Relaxed structures: amorphous Hf63Ti37 oxide

A learned potential made each cell by melting and quenching, and DFT then relaxed it at 0 K.

A cell of the glass, with its volume free (Hf21O66Ti12), relaxed in r2SCAN+rVV10:
99
Lattice="10.4302 0 0 0 10.4302 0 0 0 10.4302" pbc="T T T"
O 1.952 7.679 0.011
Ti 6.38 9.031 0.137
Hf 2.562 2.579 0.284
Ti 9.319 5.078 0.342
Ti 9.067 2.012 0.351
O 7.35 2.342 0.439
Hf 2.933 9.526 0.373
O 0.831 9.984 0.42
Ti 2.206 5.946 0.463
Ti 10.06 8.53 0.687
Ti 5.582 1.807 0.792
O 6.226 7.434 0.912
O 3.679 1.026 0.968
O 7.666 5.023 1.122
O 8.443 9.177 1.155
O 6.216 0.004 1.332
O 9.811 3.49 1.311
O 0.419 5.64 1.27
O 2.74 4.231 1.399
O 3.925 8.404 1.791
O 5.206 5.37 1.922
O 9.168 1.173 2.027
O 1.539 2.058 2.228
O 5.744 2.623 2.422
O 2.472 6.46 2.366
O 0.32 7.942 2.397
O 2.189 9.956 2.493
Ti 10.313 2.702 2.917
Hf 6.78 4.32 2.937
Hf 5.15 7.282 2.905
Hf 7.727 10.306 2.875
Ti 0.382 6.194 3.105
Ti 2.295 8.28 3.175
Ti 2.762 1.076 3.393
Hf 2.845 4.623 3.394
O 0.809 4.234 3.53
O 6.635 8.637 3.457
O 8.553 3.578 3.606
O 4.464 0.514 3.785
O 6.75 6.174 3.898
O 3.577 2.848 3.96
O 8.975 9.414 4.239
O 7.05 1.218 4.317
O 4.296 5.707 4.279
O 9.412 6.263 4.29
O 3.653 8.142 4.384
O 9.994 1.705 4.491
Ti 5.211 1.934 4.609
O 1.54 6.267 4.595
O 1.248 8.795 4.741
O 6.166 3.663 4.836
Hf 7.946 7.66 4.813
O 1.991 0.86 5.042
Hf 8.292 2.548 5.367
Hf 0.016 10.378 5.425
Hf 5.588 5.676 5.795
Hf 0.056 5.873 6.122
Ti 2.455 8.283 6.083
O 7.556 5.317 6.201
O 6.448 7.571 6.195
O 4.49 1.838 6.396
O 9.284 7.717 6.427
O 8.856 0.68 6.498
O 9.562 3.721 6.603
O 6.23 10.159 6.696
O 1.59 4.53 6.777
O 3.652 9.542 6.797
O 4.091 7.048 6.905
O 1.161 9.694 7.021
Hf 2.737 0.947 7.051
O 4.553 4.564 7.15
O 1.559 7.019 7.132
O 7.13 2.601 7.203
O 0.795 1.622 7.317
Hf 5.336 8.677 7.544
Hf 7.42 0.655 7.94
Hf 7.921 4.493 7.919
Hf 2.948 5.618 7.872
O 9.694 5.746 8.037
Hf 0.573 3.425 8.172
Hf 5.017 2.826 8.26
O 2.944 2.654 8.446
Hf 8.716 7.515 8.396
O 7.101 6.33 8.846
O 7.216 9.037 8.817
Hf 0.495 0.148 8.888
O 2.562 0.146 9.023
O 5.792 1.159 9.14
O 6.353 4.084 9.103
O 9.985 8.827 9.103
O 8.983 0.849 9.289
O 9.222 3.724 9.383
O 1.621 4.819 9.422
O 4.747 8.967 9.619
O 3.925 5.927 9.724
O 0.725 2.117 9.882
O 4.565 3.16 10.353
Hf 5.815 5.557 10.402
O 9.24 6.917 10.379

A cell of the glass, with its volume free (Hf21O68Ti13), relaxed in r2SCAN+rVV10:
102
Lattice="10.6743 0 0 0 10.6743 0 0 0 10.6743" pbc="T T T"
O 4.098 3.454 0.118
O 9.098 10.22 0.053
Hf 6.217 3.519 0.268
O 4.329 0.604 0.431
O 6.911 1.795 0.675
O 3.829 8.783 0.655
Hf 3.529 5.432 0.806
O 8.925 6.416 0.85
O 0.292 7.987 0.865
O 6.628 9.692 0.998
O 5.155 6.653 1.143
O 10.33 1.452 1.16
Hf 2.942 1.884 1.219
Ti 1.959 8.602 1.157
O 10.336 4.14 1.339
O 1.982 3.653 1.655
O 2.401 6.786 1.748
Ti 8.591 4.688 1.782
Ti 5.463 8.423 1.826
Hf 9.069 0.174 2.146
Hf 5.844 0.762 2.06
O 6.703 4.511 2.052
Ti 9.867 7.394 2.225
O 4.552 2.231 2.553
O 4.221 4.891 2.646
O 9.311 8.996 2.735
O 1.889 1.247 2.822
Hf 0.326 2.736 2.835
O 6.776 7.574 2.766
O 1.868 9.088 2.872
O 8.934 3.132 3.038
Ti 5.867 6.006 2.955
O 5.008 9.862 3.003
O 7.508 0.826 3.206
O 8.792 5.89 3.217
O 4.374 7.472 3.531
O 0.367 6.777 3.633
O 10.261 0.874 3.732
Hf 2.39 6.889 3.819
Hf 4.55 3.62 4.215
O 0.504 4.122 4.333
Hf 1.425 10.432 4.364
O 6.298 2.788 4.647
O 5.835 5.311 4.656
Hf 8.184 2.274 4.752
Ti 9.761 5.574 4.787
O 2.949 5.311 4.892
Hf 4.554 9.001 4.861
O 3.027 2.645 5.045
O 3.416 10.653 5.021
O 2.475 8.342 5.268
O 6.495 9.078 5.335
O 8.443 4.404 5.438
O 10.64 9.523 5.717
O 9.315 6.949 5.805
O 8.352 0.449 5.885
O 9.941 2.48 6.007
Hf 1.839 4.06 5.957
O 1.395 0.918 6.072
Hf 6.605 4.665 6.483
O 5.525 0.684 6.578
Ti 7.02 10.135 6.609
Hf 3.371 1.28 6.686
O 4.821 3.609 6.704
Hf 10.25 0.625 6.781
O 0.137 4.949 6.832
O 4.431 8.336 6.881
O 7.517 2.744 7.009
Hf 9.924 8.239 7.175
O 5.848 6.251 7.278
Ti 2.673 8.603 7.341
O 1.132 7.46 7.423
O 2.321 2.845 7.565
Hf 9.381 3.591 7.608
O 2.561 5.279 7.609
O 8.063 9.005 7.748
Ti 6.132 1.851 7.991
O 8.091 5.126 8.035
O 2.875 10.333 8
O 10.594 9.965 8.344
Ti 0.975 5.827 8.388
O 9.998 1.807 8.547
O 4.322 1.728 8.553
Hf 3.888 3.846 8.568
O 7.175 0.543 8.652
Hf 5.135 7.313 8.692
O 6.008 3.528 8.943
O 9.901 6.942 8.87
O 3.137 8.02 9.026
O 10.434 4.413 9.237
O 5.402 9.38 9.232
O 4.455 5.632 9.597
Ti 8.446 6.086 9.632
O 7.105 7.405 9.635
Hf 7.444 9.531 9.749
Ti 3.73 9.994 9.852
Hf 0.104 0.536 9.99
O 1.9 5.23 10.096
O 1.583 2.163 10.24
Ti 0.833 3.814 10.644
O 7.998 4.4 10.578
O 1.824 10.215 10.669

A cell of the glass, with its volume free (Hf21O66Ti12), relaxed in r2SCAN+rVV10:
99
Lattice="10.6412 0 0 0 10.6412 0 0 0 10.6412" pbc="T T T"
O 4.365 2.541 0.137
Hf 9.897 8.413 0.143
Hf 9.422 1.087 0.237
O 1.603 4.36 0.185
Ti 8.117 5.024 0.156
O 9.985 6.182 0.238
Ti 6.221 2.076 0.344
O 4.455 5.308 0.415
Ti 6.402 7.488 0.488
O 0.357 10.462 0.524
O 2.084 6.724 1.025
O 7.513 0.884 1.149
Hf 2.547 2.635 1.137
O 7.965 8.086 1.238
O 6.99 5.743 1.428
O 2.571 9.394 1.434
O 5.02 7.91 1.496
O 9.405 4.071 1.563
Hf 0.607 5.542 1.777
Hf 5.379 4.585 2.044
O 6.112 2.696 2.121
O 10.248 8.759 2.148
O 10.087 1.468 2.152
O 2.268 1.196 2.361
Hf 3.154 7.768 2.53
O 3.656 3.56 2.582
Hf 0.968 10.394 2.698
O 1.069 3.778 2.802
Ti 7.184 0.962 3.042
Ti 9.866 3.106 3.001
O 9.707 6.328 2.976
Ti 8.817 7.914 3.029
O 4.263 5.933 3.2
O 1.639 6.248 3.464
O 5.577 0.548 3.689
O 8.125 10.151 3.69
O 8.21 2.376 3.796
O 1.901 8.88 3.768
O 6.43 4.957 3.896
Hf 2.834 4.628 4.098
O 7.164 7.714 4.239
O 4.155 8.036 4.384
O 0.526 0.527 4.533
O 9.523 4.363 4.565
O 9.665 8.114 4.708
Hf 5.561 6.586 4.777
Hf 10.637 6.187 4.931
Hf 4.425 1.395 5.112
Hf 7.603 3.843 5.103
O 3.103 2.924 5.227
O 3.02 10.614 5.322
O 6.124 2.544 5.522
O 1.353 4.707 5.526
Ti 2.745 8.718 5.525
Hf 8.069 9.177 5.513
O 4.088 5.351 5.751
O 1.423 7.344 5.981
Ti 1.283 0.535 6.159
O 6.594 5.447 6.499
O 7.196 10.621 6.712
O 9.666 6.376 6.751
O 8.2 3.113 6.945
Ti 2.047 3.589 6.863
O 4.108 8.458 6.85
O 4.774 1.064 7.023
O 10.395 1.221 6.975
O 7.149 8.041 7.026
O 1.46 9.56 6.959
O 9.424 9.336 7.054
O 2.281 1.813 7.363
Ti 4.842 4.96 7.423
Hf 6.652 1.802 7.482
O 0.367 3.716 7.637
Hf 0.26 7.96 7.596
Hf 7.947 6.345 7.875
Ti 9.598 2.382 7.972
O 5.369 3.37 8.124
O 3.039 4.329 8.223
Hf 7.878 9.594 8.443
O 4.638 6.4 8.493
Ti 4.537 8.552 8.566
O 8.354 1.167 8.746
O 1.206 6.277 8.717
Hf 3.899 1.671 8.832
O 9.025 7.777 8.931
O 8.89 4.796 8.964
O 3.785 10.27 8.983
O 5.904 1.13 9.336
Hf 0.194 4.717 9.361
O 0.731 8.746 9.421
O 6.22 8.71 9.5
O 7.052 6.213 9.725
O 3.232 8.029 9.741
O 10.237 2.594 9.822
Hf 3.041 6.005 9.891
O 2.291 1.351 10.135
Hf 2.187 9.897 10.23
O 8.766 9.924 10.214
O 7.282 3.422 10.473
